Relaxed point defects in KGaSe2 (C2/c)

Each is one defect in a periodic cell, named by the atoms that it adds and removes. Nearby atoms may have rearranged, and its site needn't be the most stable one. Unless it was free, the lattice is the bulk crystal's, which may come from another functional.

One Se vacancy (Ga16K16Se31, charge +2), relaxed in r2SCAN:
63
Lattice="0 -10.9578 0 -10.9581 0 -0.0009 2.7384 0 -15.2593" pbc="T T T"
Se -3.431 -8.832 -14.213
Se -0.407 -6.432 -14.186
Se -6.155 -0.728 -14.159
Se 2.514 -3.872 -14.043
K 2.145 -9.083 -13.719
K -5.891 -6.347 -13.689
K -3.688 -3.166 -13.72
K -0.945 -0.355 -13.674
Ga 0.444 -4.507 -13.187
Ga -4.819 -10.194 -12.764
Ga -2.066 -7.504 -12.706
Ga -7.482 -2.094 -12.657
Se -0.878 -3.315 -11.724
Se -6.315 -8.816 -11.48
Se -3.433 -0.683 -11.456
Se -0.533 -8.844 -11.413
Se -3.421 -5.974 -11.432
Se 2.052 -0.648 -11.439
Se -5.97 -3.345 -11.204
Ga -4.783 -7.5 -10.169
Ga 0.619 -2.093 -10.237
Ga -2.039 -10.214 -10.128
Ga -7.288 -4.509 -9.715
K -8.975 -9.057 -9.185
K -0.932 -6.346 -9.213
K -3.174 -3.183 -9.196
K -5.921 -0.37 -9.237
Se -9.344 -3.846 -8.846
Se -3.433 -8.857 -8.678
Se -6.438 -6.422 -8.691
Se -0.732 -0.766 -8.727
Se -7.576 -10.333 -6.552
Se 0.708 -7.51 -6.602
Se -2.114 -4.853 -6.611
Se -4.995 -2.206 -6.629
K 0.824 -1.967 -5.963
K -1.996 -10.206 -5.872
K -4.797 -7.525 -5.917
K -7.539 -4.783 -5.793
Ga -3.486 -3.45 -5.182
Ga -8.915 -8.882 -5.123
Ga -0.677 -6.157 -5.142
Ga -6.183 -0.742 -5.098
Se -1.974 -2.052 -3.962
Se -10.261 -10.343 -3.788
Se -4.802 -10.231 -3.809
Se -7.458 -7.536 -3.784
Se -2.149 -7.525 -3.829
Se -4.789 -4.916 -3.81
Se 0.673 -4.662 -3.838
Se -7.609 -2.032 -3.663
Ga -0.679 -8.868 -2.499
Ga -8.945 -6.146 -2.504
Ga -6.1 -3.441 -2.452
Ga -3.407 -0.752 -2.538
K -2.036 -4.788 -1.824
K -7.579 -10.212 -1.734
K -4.792 -7.522 -1.703
K -10.396 -1.997 -1.662
Se -2.032 -10.321 -1.087
Se -10.354 -7.447 -1.018
Se -7.513 -4.822 -1.042
Se -4.577 -2.223 -0.996

One Se vacancy (Ga16K16Se31, charge -2), relaxed in r2SCAN:
63
Lattice="0 -10.9578 0 -10.9581 0 -0.0009 2.7384 0 -15.2593" pbc="T T T"
Se -1.007 -5.961 -14.367
Se 1.828 -3.108 -14.445
Se -3.642 -8.799 -14.23
Se -6.294 -0.49 -14.157
K 2.16 -9.023 -13.558
K -6.086 -6.288 -13.505
K -3.34 -3.491 -13.487
K -0.551 -0.937 -13.452
Ga -2.113 -7.449 -12.907
Ga -7.637 -2.128 -12.872
Ga 1.118 -5.142 -12.81
Ga -4.874 -10.174 -12.671
Se -0.579 -8.847 -11.635
Se -6.287 -3.622 -11.624
Se -3.438 -6.075 -11.455
Se -0.607 -3.577 -11.359
Se -3.447 -0.689 -11.406
Se 2.04 -0.625 -11.434
Se -6.269 -8.838 -11.188
Ga -1.993 -10.175 -10.159
Ga -7.943 -5.295 -10.167
Ga 0.741 -2.148 -10.048
Ga -4.732 -7.425 -9.946
K -0.677 -6.199 -9.427
K -3.488 -3.48 -9.422
K -6.393 -1.089 -9.413
K -9.041 -9.066 -9.306
Se -0.598 -0.548 -8.696
Se -3.154 -8.721 -8.622
Se -5.824 -5.89 -8.513
Se -8.783 -3.297 -8.524
Se -7.444 -10.159 -6.595
Se 0.786 -7.452 -6.611
Se -1.973 -4.683 -6.596
Se -4.633 -1.922 -6.618
K -4.84 -7.596 -5.995
K -7.589 -4.879 -5.963
K 0.562 -2.12 -6.02
K -2.111 -10.358 -5.929
Ga -0.653 -6.136 -5.176
Ga -6.111 -0.659 -5.184
Ga -8.892 -8.871 -5.125
Ga -3.408 -3.384 -5.126
Se -2.134 -7.525 -3.903
Se -7.603 -2.054 -3.935
Se 0.687 -10.352 -3.826
Se -4.802 -10.163 -3.796
Se -4.787 -4.855 -3.824
Se 0.676 -4.692 -3.8
Se -7.449 -7.551 -3.724
Se -1.973 -2.073 -3.697
Ga -0.692 -8.867 -2.517
Ga -8.937 -6.153 -2.462
Ga -6.167 -3.385 -2.517
Ga -3.463 -0.675 -2.444
K -7.496 -10.352 -1.678
K -4.766 -7.595 -1.632
K -2.015 -4.872 -1.646
K -10.121 -2.095 -1.633
Se -2.138 -10.152 -1.052
Se -7.593 -4.708 -1.057
Se -10.36 -7.472 -1.015
Se -4.939 -1.943 -1.01

One Se vacancy (Ga16K16Se31, charge +1, atomic moments summing to 0.6 μB), loosely relaxed in r2SCAN:
63
Lattice="0 -10.9578 0 -10.9581 0 -0.0009 2.7384 0 -15.2593" pbc="T T T"
Se -3.449 -8.86 -14.214
Se -0.46 -6.434 -14.216
Se -8.396 -3.869 -14.082
Se -6.12 -0.731 -14.131
K 2.024 -8.958 -13.688
K -5.975 -6.266 -13.637
Ga 0.147 -4.101 -13.641
K -3.603 -3.217 -13.644
K -0.898 -0.44 -13.602
Ga -2.054 -7.492 -12.759
Ga -4.834 -10.176 -12.746
Ga -7.501 -2.142 -12.703
Se -6.348 -8.796 -11.464
Se -0.804 -3.487 -11.497
Se 2.047 -0.667 -11.472
Se -0.546 -8.818 -11.394
Se -3.431 -5.994 -11.438
Se -3.433 -0.655 -11.427
Se -5.971 -3.352 -11.197
Ga -4.786 -7.499 -10.159
Ga 0.627 -2.098 -10.214
Ga -2.042 -10.179 -10.096
Ga -7.258 -4.46 -9.658
K -0.775 -6.185 -9.335
K -5.963 -0.398 -9.28
K -8.996 -9.103 -9.203
K -3.155 -3.163 -9.222
Se -6.412 -6.388 -8.665
Se -9.224 -3.713 -8.693
Se -0.684 -0.69 -8.697
Se -3.457 -8.848 -8.644
Se 0.649 -7.581 -6.622
Se -2.131 -4.9 -6.61
Se -4.986 -2.218 -6.641
Se -7.578 -10.362 -6.549
K -1.973 -10.196 -5.893
K -4.781 -7.535 -5.921
K 0.819 -1.961 -5.943
K -7.529 -4.781 -5.802
Ga -3.483 -3.468 -5.189
Ga -8.933 -8.909 -5.136
Ga -0.684 -6.199 -5.142
Ga -6.174 -0.768 -5.098
Se -1.964 -2.072 -3.977
Se 0.68 -4.7 -3.851
Se -10.259 -10.374 -3.779
Se -4.797 -10.231 -3.834
Se -7.453 -7.556 -3.834
Se -2.152 -7.546 -3.794
Se -4.784 -4.934 -3.817
Se -7.623 -2.05 -3.678
Ga -3.411 -0.766 -2.566
Ga -0.669 -8.895 -2.479
Ga -8.93 -6.186 -2.517
Ga -6.105 -3.457 -2.469
K -2.016 -4.808 -1.778
K -7.58 -10.223 -1.71
K -4.816 -7.523 -1.66
K -10.377 -2.042 -1.599
Se -2.013 -10.377 -1.095
Se -7.486 -4.865 -1.065
Se -10.295 -7.507 -1.017
Se -4.635 -2.182 -1.03

One Se vacancy (Ga16K16Se31, charge -1, atomic moments summing to 0.7 μB), relaxed in r2SCAN:
63
Lattice="0 -10.9578 0 -10.9581 0 -0.0009 2.7384 0 -15.2593" pbc="T T T"
Se 1.914 -3.272 -14.28
Se -3.515 -8.814 -14.246
Se -6.286 -0.487 -14.218
Se -0.597 -6.177 -14.15
K 2.069 -8.972 -13.608
K -6.039 -6.253 -13.57
K -3.242 -3.554 -13.543
K -0.55 -0.892 -13.493
Ga -2.047 -7.515 -12.815
Ga -7.572 -2.048 -12.847
Ga -4.816 -10.202 -12.748
Ga 1.039 -4.912 -12.505
Se -6.151 -3.508 -11.614
Se -0.569 -8.886 -11.499
Se -3.435 -6.093 -11.454
Se -6.287 -8.868 -11.365
Se -3.44 -0.732 -11.439
Se 2.035 -0.596 -11.44
Se -0.729 -3.499 -11.303
Ga -7.899 -4.993 -10.438
Ga -2.044 -10.221 -10.129
Ga -4.807 -7.501 -10.054
Ga 0.697 -2.069 -10.048
K -3.632 -3.554 -9.356
K -6.336 -0.929 -9.4
K -8.935 -8.972 -9.281
K -0.794 -6.227 -9.34
Se -6.19 -6.1 -8.711
Se -8.795 -3.355 -8.654
Se -0.607 -0.536 -8.651
Se -3.324 -8.805 -8.64
Se -7.448 -10.175 -6.589
Se 0.796 -7.436 -6.605
Se -1.991 -4.682 -6.593
Se -4.651 -1.935 -6.617
K -4.916 -7.582 -6.029
K -7.605 -4.879 -5.97
K 0.583 -2.134 -6.029
K -2.129 -10.351 -5.907
Ga -0.658 -6.137 -5.172
Ga -6.115 -0.665 -5.171
Ga -8.89 -8.872 -5.12
Ga -3.416 -3.382 -5.113
Se -2.141 -7.532 -3.914
Se -7.616 -2.062 -3.935
Se -10.268 -10.346 -3.819
Se -4.8 -10.156 -3.8
Se -4.787 -4.87 -3.825
Se 0.677 -4.686 -3.802
Se -7.448 -7.556 -3.705
Se -1.966 -2.082 -3.695
Ga -0.693 -8.867 -2.516
Ga -8.934 -6.151 -2.459
Ga -6.162 -3.382 -2.532
Ga -3.468 -0.683 -2.461
K -7.46 -10.361 -1.703
K -4.673 -7.578 -1.594
K -1.994 -4.873 -1.645
K -10.159 -2.113 -1.613
Se -2.127 -10.188 -1.057
Se -7.575 -4.703 -1.056
Se -10.388 -7.439 -1.016
Se -4.933 -1.951 -1.01

One K vacancy (Ga16K15Se32, charge -1), relaxed in r2SCAN:
63
Lattice="0 -10.9578 0 -10.9581 0 -0.0009 2.7384 0 -15.2593" pbc="T T T"
Se -3.414 -8.92 -14.287
Se 2.061 -3.431 -14.281
Se -0.556 -6.299 -14.22
Se -6.285 -0.559 -14.215
K -3.435 -3.422 -13.592
K 2.044 -8.908 -13.512
K -6.15 -6.142 -13.532
K -0.707 -0.687 -13.533
Ga -4.82 -10.195 -12.778
Ga -2.027 -7.616 -12.784
Ga 0.763 -4.83 -12.785
Ga -7.61 -2.025 -12.778
Se -3.365 -6.09 -11.503
Se -0.758 -3.482 -11.507
Se -6.094 -3.366 -11.489
Se -3.49 -0.764 -11.493
Se -0.596 -8.978 -11.433
Se -6.254 -8.819 -11.444
Se -8.832 -6.265 -11.443
Se 1.977 -0.593 -11.438
Ga -2.101 -10.308 -10.133
Ga -4.751 -7.498 -10.132
Ga -7.514 -4.758 -10.135
Ga 0.649 -2.094 -10.132
K -0.525 -6.316 -9.381
K -6.329 -0.504 -9.377
K -3.424 -3.429 -9.314
Se -3.424 -8.904 -8.662
Se -5.972 -5.963 -8.693
Se -8.914 -3.432 -8.663
Se -0.889 -0.885 -8.688
Se -7.542 -10.259 -6.556
Se 0.695 -7.532 -6.587
Se -2.028 -4.816 -6.591
Se -4.808 -2.021 -6.618
K -4.871 -7.594 -6.004
K 0.74 -1.983 -6.005
K -2.011 -10.234 -5.925
K -7.59 -4.857 -5.929
Ga -3.431 -3.408 -5.192
Ga -8.919 -8.882 -5.124
Ga -0.659 -6.19 -5.122
Ga -6.167 -0.679 -5.129
Se -4.791 -4.882 -3.858
Se -10.268 -10.353 -3.782
Se -4.798 -10.187 -3.779
Se -7.447 -7.545 -3.771
Se -2.158 -7.526 -3.788
Se 0.673 -4.694 -3.779
Se -7.622 -2.057 -3.795
Se -1.962 -2.064 -3.841
Ga -0.676 -8.875 -2.464
Ga -8.932 -6.181 -2.466
Ga -6.14 -3.428 -2.504
Ga -3.421 -0.712 -2.494
K -7.541 -10.283 -1.706
K -2.082 -4.784 -1.721
K -4.806 -7.496 -1.65
K -10.287 -2.027 -1.649
Se -2.031 -10.306 -1.04
Se -10.287 -7.521 -0.977
Se -7.504 -4.817 -1.046
Se -4.757 -2.102 -1.022

One Ga vacancy (Ga15K16Se32, charge -3), relaxed in r2SCAN:
63
Lattice="0 -10.9578 0 -10.9581 0 -0.0009 2.7384 0 -15.2593" pbc="T T T"
Se -3.295 -8.996 -14.232
Se -0.701 -6.175 -14.204
Se 1.949 -3.277 -14.235
Se -6.183 -0.681 -14.21
K 2.011 -8.953 -13.682
K -6.128 -6.151 -13.736
K -3.377 -3.396 -13.657
K -0.637 -0.63 -13.564
Ga -4.766 -10.272 -12.804
Ga 0.682 -4.76 -12.81
Ga -2.047 -7.56 -12.74
Ga -7.564 -2.032 -12.748
Se -8.877 -6.246 -11.55
Se -6.242 -8.87 -11.533
Se -0.783 -3.411 -11.457
Se -3.413 -0.784 -11.461
Se -3.427 -6.092 -11.419
Se -6.1 -3.428 -11.439
Se -0.593 -8.886 -11.335
Se -8.898 -0.588 -11.339
Ga -2.086 -10.284 -10.081
Ga -4.804 -7.562 -10.123
Ga -7.573 -4.806 -10.142
Ga 0.675 -2.088 -10.076
K -0.598 -6.06 -9.296
K -3.415 -3.392 -9.264
K -6.097 -0.627 -9.323
K -8.745 -8.762 -9.226
Se -6.244 -6.226 -8.69
Se -3.55 -9.007 -8.641
Se -8.984 -3.543 -8.644
Se -0.79 -0.789 -8.641
Se -7.747 -10.575 -6.674
Se 0.37 -7.84 -6.731
Se -2.338 -5.003 -6.671
Se -4.82 -2.078 -6.605
K -4.692 -7.419 -5.884
K 0.784 -1.97 -5.878
K -2.015 -10.236 -5.788
K -7.438 -4.702 -5.674
Ga -8.952 -8.914 -5.217
Ga -0.684 -6.205 -5.207
Ga -3.409 -3.438 -5.142
Ga -6.175 -0.666 -5.138
Se -7.43 -7.543 -4.192
Se 0.69 -4.696 -4.17
Se 0.661 -10.362 -3.779
Se -4.812 -10.149 -3.836
Se -2.142 -7.556 -3.782
Se -1.933 -2.082 -3.833
Se -4.721 -4.789 -3.68
Se -7.53 -1.982 -3.683
Ga -3.421 -0.685 -2.532
Ga -0.613 -8.828 -2.381
Ga -6.104 -3.361 -2.277
K -7.826 -9.834 -1.796
K -1.618 -5.087 -1.794
K -5.251 -7.227 -1.732
K -9.972 -2.506 -1.73
Se -2.073 -10.292 -1.072
Se -10.312 -7.572 -0.893
Se -7.447 -4.702 -0.938
Se -4.694 -1.946 -0.934

One Ga vacancy (Ga15K16Se32, charge -2, atomic moments summing to 0.6 μB), relaxed in r2SCAN:
63
Lattice="0 -10.9578 0 -10.9581 0 -0.0009 2.7384 0 -15.2593" pbc="T T T"
Se -3.278 -9.001 -14.231
Se -0.683 -6.192 -14.207
Se 1.953 -3.272 -14.235
Se -6.18 -0.684 -14.207
K -6.129 -6.153 -13.719
K -3.408 -3.4 -13.652
K 2.007 -8.95 -13.649
K -0.652 -0.632 -13.549
Ga -4.755 -10.274 -12.806
Ga 0.684 -4.758 -12.815
Ga -2.036 -7.564 -12.729
Ga -7.565 -2.027 -12.737
Se -8.867 -6.237 -11.556
Se -6.232 -8.861 -11.547
Se -0.782 -3.401 -11.476
Se -3.412 -0.781 -11.455
Se -3.419 -6.094 -11.413
Se -6.098 -3.412 -11.417
Se -0.599 -8.894 -11.311
Se -8.897 -0.586 -11.325
Ga -2.093 -10.289 -10.055
Ga -4.799 -7.563 -10.123
Ga -7.572 -4.799 -10.141
Ga 0.665 -2.083 -10.078
K -0.586 -6.045 -9.353
K -8.733 -8.753 -9.282
K -3.381 -3.383 -9.27
K -6.076 -0.587 -9.334
Se -6.243 -6.226 -8.687
Se -3.57 -9.008 -8.622
Se -9.008 -3.554 -8.643
Se -0.804 -0.816 -8.62
Se 0.264 -7.953 -6.822
Se -7.648 -10.411 -6.629
Se -2.175 -4.902 -6.62
Se -4.771 -2.027 -6.577
K -4.823 -7.465 -5.861
K -7.207 -4.471 -5.925
K 0.74 -2.093 -5.859
K -2.057 -10.279 -5.807
Ga -9.069 -8.908 -5.265
Ga -0.678 -6.328 -5.259
Ga -3.383 -3.42 -5.111
Ga -6.165 -0.644 -5.111
Se -7.805 -7.236 -4.201
Se -9.965 -5.071 -4.189
Se 0.655 -10.383 -3.793
Se -4.827 -10.13 -3.791
Se -2.16 -7.563 -3.793
Se -1.915 -2.088 -3.78
Se -4.724 -4.806 -3.716
Se -7.55 -1.991 -3.721
Ga -3.421 -0.675 -2.473
Ga -0.627 -8.846 -2.387
Ga -6.122 -3.381 -2.313
K -7.883 -9.81 -1.742
K -5.267 -7.183 -1.672
K -1.58 -5.151 -1.737
K -9.926 -2.519 -1.671
Se -2.071 -10.283 -1.052
Se -7.462 -4.718 -0.97
Se -4.723 -1.968 -0.956
Se -10.324 -7.594 -0.894

One interstitial Se atom (Ga16K16Se33, charge -2), relaxed in r2SCAN:
65
Lattice="0 -10.9578 0 -10.9581 0 -0.0009 2.7384 0 -15.2593" pbc="T T T"
Se -3.742 -6.408 -15.212
Se -2.866 -9.74 -14.123
Se -0.243 -6.536 -14.117
Se 2.126 -3.605 -14.15
Se -6.047 -0.878 -14.123
K -3.545 -3.544 -13.685
Ga -2.524 -7.388 -13.484
K -6.355 -6.093 -13.466
K 1.981 -8.973 -13.44
K -0.58 -0.925 -13.335
Ga -4.565 -10.548 -12.662
Ga -7.482 -2.213 -12.705
Ga 0.805 -4.987 -12.637
Se -6.081 -9.028 -11.534
Se -3.316 -6.264 -11.465
Se -6.004 -3.544 -11.378
Se -8.855 -0.745 -11.41
Se -0.518 -9.074 -11.297
Se -0.671 -3.629 -11.311
Se -8.809 -6.367 -11.184
Se -3.368 -1.034 -11.162
Ga -4.656 -7.696 -10.125
Ga -1.916 -10.396 -10.043
Ga -7.421 -4.868 -9.972
Ga 0.781 -2.208 -10.014
K -0.812 -6.498 -9.38
K -8.974 -9.137 -9.273
K -3.462 -3.691 -9.285
K -6.135 -0.743 -9.33
Se -3.397 -9.065 -8.572
Se -5.961 -6.238 -8.619
Se -8.669 -3.379 -8.525
Se -0.601 -0.89 -8.531
Se -7.292 -9.962 -6.591
Se 0.817 -7.419 -6.631
Se -2.141 -4.856 -6.585
Se -4.628 -1.941 -6.65
K -2.08 -10.412 -5.885
K -4.774 -7.564 -5.909
K 0.606 -2.226 -5.894
K -7.63 -4.914 -5.842
Ga -0.687 -6.192 -5.183
Ga -6.085 -0.616 -5.231
Ga -8.814 -8.759 -5.111
Ga -3.496 -3.441 -5.125
Se -7.608 -1.924 -4.008
Se -10.187 -10.302 -3.875
Se -2.123 -7.62 -3.908
Se -4.912 -4.852 -3.8
Se 0.509 -4.719 -3.786
Se -1.996 -2.116 -3.778
Se -4.79 -10.197 -3.749
Se -7.45 -7.407 -3.663
Ga -0.633 -8.89 -2.518
Ga -6.284 -3.291 -2.534
Ga -3.458 -0.739 -2.455
Ga -8.985 -6.041 -2.385
K -4.332 -7.918 -1.564
K -2.272 -4.753 -1.616
K -10.468 -1.786 -1.607
K -7.719 -9.711 -1.344
Se -8.203 -4.035 -1.275
Se -1.954 -10.358 -1.06
Se -10.352 -7.505 -0.983
Se -4.784 -2.131 -1.012

One interstitial Se atom (Ga16K16Se33, charge -1, atomic moments summing to 0.7 μB), relaxed in r2SCAN:
65
Lattice="0 -10.9578 0 -10.9581 0 -0.0009 2.7384 0 -15.2593" pbc="T T T"
Se -3.859 -6.92 -14.996
Se -2.998 -9.719 -14.2
Se -6.093 -0.848 -14.152
Se -0.4 -6.31 -14.134
Se 2.135 -3.597 -14.147
K -3.384 -3.695 -13.616
K 1.976 -8.881 -13.516
K -6.435 -6.056 -13.401
K -0.602 -0.896 -13.437
Ga -2.299 -7.536 -13.095
Ga -4.67 -10.508 -12.684
Ga -7.51 -2.161 -12.728
Ga 0.798 -4.916 -12.613
Se -6.139 -8.984 -11.505
Se -0.698 -8.902 -11.509
Se -8.895 -0.662 -11.473
Se -3.393 -6.16 -11.391
Se -6.039 -3.475 -11.369
Se -0.692 -3.546 -11.306
Se -3.388 -0.98 -11.23
Se -8.864 -6.322 -11.149
Ga -2.012 -10.304 -10.128
Ga -4.732 -7.628 -10.091
Ga 0.762 -2.107 -10.051
Ga -7.457 -4.804 -9.961
K -9.099 -9.136 -9.292
K -0.832 -6.39 -9.331
K -6.161 -0.707 -9.331
K -3.483 -3.605 -9.244
Se -3.385 -8.983 -8.6
Se -6.01 -6.174 -8.586
Se -0.557 -0.644 -8.63
Se -8.71 -3.289 -8.546
Se -7.341 -10.072 -6.596
Se 0.885 -7.367 -6.636
Se -2.016 -4.772 -6.583
Se -4.697 -1.995 -6.601
K -2.153 -10.439 -5.895
K -4.82 -7.623 -5.916
K 0.588 -2.194 -5.937
K -7.586 -4.871 -5.849
Ga -0.622 -6.171 -5.173
Ga -6.125 -0.656 -5.167
Ga -8.825 -8.806 -5.137
Ga -3.445 -3.448 -5.119
Se -10.217 -10.351 -3.936
Se -2.085 -7.604 -3.936
Se -7.61 -1.989 -3.882
Se -4.827 -4.908 -3.806
Se -1.963 -2.112 -3.772
Se -4.802 -10.227 -3.72
Se -7.411 -7.481 -3.711
Se 0.602 -4.723 -3.735
Ga -0.623 -8.929 -2.555
Ga -6.186 -3.373 -2.52
Ga -8.935 -6.148 -2.417
Ga -3.432 -0.76 -2.442
K -2.165 -4.753 -1.66
K -4.305 -7.874 -1.592
K -10.298 -1.971 -1.634
K -7.693 -9.948 -1.544
Se -1.945 -10.359 -1.067
Se -7.893 -4.376 -1.117
Se -10.28 -7.604 -1.016
Se -4.732 -2.18 -0.992

One interstitial K atom (Ga16K17Se32, charge +1), relaxed in r2SCAN:
65
Lattice="0 -10.9578 0 -10.9581 0 -0.0009 2.7384 0 -15.2593" pbc="T T T"
Se -3.571 -8.688 -14.216
Se -0.678 -6.17 -14.192
Se 2.097 -3.424 -14.23
Se -6.236 -0.627 -14.188
K 1.999 -8.873 -13.573
K -3.242 -3.701 -13.569
K -6.155 -6.113 -13.485
K -0.367 -0.889 -13.509
Ga -4.806 -10.209 -12.753
Ga 0.744 -4.801 -12.77
Ga -2.053 -7.508 -12.703
Ga -7.53 -2.102 -12.705
Se -3.342 -0.793 -11.668
Se -0.595 -8.947 -11.466
Se -8.854 -6.273 -11.468
Se -6.28 -8.877 -11.446
Se -6.022 -3.431 -11.399
Se -0.725 -3.442 -11.448
Se -3.389 -6.089 -11.303
Se -8.844 -0.614 -11.349
Ga -2.07 -10.328 -10.184
Ga -4.796 -7.579 -10.069
Ga -7.52 -4.804 -10.106
Ga 0.729 -2.106 -10.079
K -0.575 -6.109 -9.357
K -8.855 -8.885 -9.258
K -3.311 -3.272 -9.281
K -6.059 -0.62 -9.349
Se -3.522 -9.1 -8.686
Se -0.755 -0.773 -8.694
Se -6.215 -6.23 -8.641
Se -8.94 -3.525 -8.622
Se -2.183 -4.916 -6.696
Se 0.603 -7.627 -6.626
Se -4.949 -2.1 -6.562
Se -7.532 -10.299 -6.456
K -4.941 -7.72 -5.99
K 0.956 -1.821 -5.991
K -2.001 -10.218 -5.944
K -7.456 -4.717 -5.914
Ga -0.729 -6.172 -5.229
Ga -3.461 -3.469 -5.235
Ga -8.969 -8.875 -5.104
Ga -6.146 -0.709 -4.991
Se 0.671 -4.628 -4.009
Se -1.893 -2.084 -4.044
Se -2.247 -7.517 -3.911
Se -4.802 -4.974 -3.919
Se -7.537 -7.505 -3.751
Se 0.633 -10.298 -3.716
Se -4.774 -10.27 -3.601
Se -7.538 -1.98 -3.49
Ga -9.024 -6.032 -2.551
Ga -0.821 -8.797 -2.51
Ga -6.027 -3.55 -2.463
Ga -3.261 -0.856 -2.53
K -1.991 -4.841 -1.849
K -4.824 -7.444 -1.662
K -10.343 -2.057 -1.675
K -8.512 -9.34 -1.285
Se -10.65 -7.146 -1.063
Se -2.019 -10.332 -1.044
Se -7.543 -4.82 -1.041
Se -4.243 -2.579 -1.041
K -6.271 -0.386 -0.786

One interstitial Ga atom (Ga17K16Se32, charge +3), loosely relaxed in r2SCAN:
65
Lattice="0 -10.9578 0 -10.9581 0 -0.0009 2.7384 0 -15.2593" pbc="T T T"
Se -6.446 -0.543 -14.26
Se -3.772 -8.698 -14.246
Se -0.608 -6.181 -14.213
Se 2.445 -3.832 -14.175
K 0.51 -1.385 -14.15
Ga -2.401 -10.661 -13.771
K -3.202 -3.712 -13.662
K 2.121 -8.808 -13.579
K -6.198 -6.13 -13.416
Ga -2.069 -7.473 -12.838
Ga -5.23 -10.158 -12.733
Ga 0.807 -4.879 -12.693
Ga -7.415 -2.19 -12.734
Se -0.807 -9.496 -12.202
Se -3.563 -0.783 -11.842
Se -0.687 -3.357 -11.599
Se -8.796 -0.666 -11.482
Se -5.935 -3.462 -11.378
Se -3.246 -6.136 -11.326
Se -6.391 -8.813 -11.226
Se -8.932 -6.346 -11.245
Ga -2.133 -10.441 -10.294
Ga 0.761 -2.088 -10.184
Ga -4.713 -7.553 -10.051
Ga -7.469 -4.807 -10.067
K -9.277 -9.186 -9.218
K -3.425 -3.46 -9.165
K -6.311 -0.806 -9.191
K -0.481 -5.729 -9.138
Se -3.3 -9.032 -8.779
Se -0.751 -0.754 -8.822
Se -8.837 -3.375 -8.653
Se -5.931 -6.023 -8.625
Se -7.53 -10.212 -6.553
Se 0.723 -7.443 -6.621
Se -4.6 -1.846 -6.475
Se -1.883 -4.425 -6.427
K -4.862 -7.647 -5.998
K -7.753 -5.052 -6.041
K 0.66 -2.029 -5.931
K -2.16 -10.374 -5.792
Ga -0.649 -6.088 -5.156
Ga -8.967 -8.863 -5.12
Ga -6.111 -0.586 -5.111
Ga -3.374 -3.224 -4.932
Se -2.143 -7.476 -3.928
Se 0.606 -10.345 -3.824
Se -7.469 -7.517 -3.804
Se -4.709 -4.892 -3.795
Se -10.245 -4.657 -3.787
Se -7.598 -1.962 -3.78
Se -4.918 -10.049 -3.683
Se -2.169 -2.021 -3.212
Ga -6.463 -3.74 -2.832
Ga -0.693 -8.793 -2.526
Ga -8.955 -6.192 -2.498
Ga -3.585 -0.37 -2.2
K -7.735 -10.142 -1.754
K -4.797 -7.444 -1.681
K -1.807 -5.069 -1.673
K -10.121 -2.177 -1.665
Se -2.214 -9.817 -0.96
Se -10.268 -7.51 -1.008
Se -7.54 -4.812 -1.043
Se -5.063 -1.199 -0.343

One interstitial Ga atom (Ga17K16Se32, charge +1), relaxed in r2SCAN:
65
Lattice="0 -10.9578 0 -10.9581 0 -0.0009 2.7384 0 -15.2593" pbc="T T T"
K 0.303 -1.707 -14.376
Se -3.706 -8.689 -14.162
Se -0.632 -6.177 -14.209
Se 2.478 -3.881 -14.201
Se -6.228 -0.638 -14.182
Ga -1.89 -10.606 -13.651
K 2.004 -8.902 -13.604
K -3.473 -3.346 -13.602
K -6.167 -6.206 -13.459
Ga -2.131 -7.377 -12.751
Ga -5.015 -10.174 -12.653
Ga 0.808 -4.906 -12.709
Ga -7.464 -2.177 -12.75
Se -0.699 -8.951 -11.621
Se -0.726 -3.421 -11.6
Se 1.999 -0.665 -11.632
Se -3.497 -0.675 -11.477
Se -3.461 -5.979 -11.397
Se -6.018 -3.43 -11.342
Se -6.345 -8.859 -11.206
Se -8.911 -6.337 -11.25
Ga 0.684 -2.079 -10.206
Ga -2.104 -10.216 -10.106
Ga -4.768 -7.474 -10.018
Ga -7.539 -4.776 -10.033
K -9.184 -9.153 -9.259
K -0.724 -6.115 -9.296
K -6.377 -0.83 -9.256
K -3.355 -3.344 -9.244
Se -0.692 -0.679 -8.757
Se -8.909 -3.336 -8.652
Se -3.259 -8.743 -8.616
Se -6.032 -5.994 -8.581
Se -7.515 -10.175 -6.594
Se 0.773 -7.437 -6.625
Se -4.611 -1.881 -6.574
Se -1.944 -4.604 -6.547
K -4.927 -7.595 -5.953
K -2.159 -10.377 -5.855
K -7.649 -4.902 -5.88
K 0.535 -2.113 -5.937
Ga -0.669 -6.149 -5.178
Ga -6.154 -0.647 -5.178
Ga -8.953 -8.878 -5.117
Ga -3.394 -3.336 -5.057
Se -7.642 -2.083 -3.977
Se -2.171 -7.535 -3.942
Se 0.631 -10.368 -3.82
Se -4.883 -10.112 -3.802
Se -4.779 -4.846 -3.82
Se 0.663 -4.711 -3.786
Se -7.49 -7.563 -3.732
Se -2.007 -2.06 -3.534
Ga -0.73 -8.858 -2.53
Ga -6.205 -3.396 -2.548
Ga -8.959 -6.181 -2.448
Ga -3.569 -0.605 -2.448
K -7.591 -10.307 -1.768
K -1.93 -5.027 -1.755
K -4.831 -7.472 -1.68
K -10.011 -2.239 -1.671
Se -2.276 -10.036 -1.049
Se -10.373 -7.503 -1.003
Se -7.549 -4.78 -1.045
Se -5.096 -1.86 -1.022
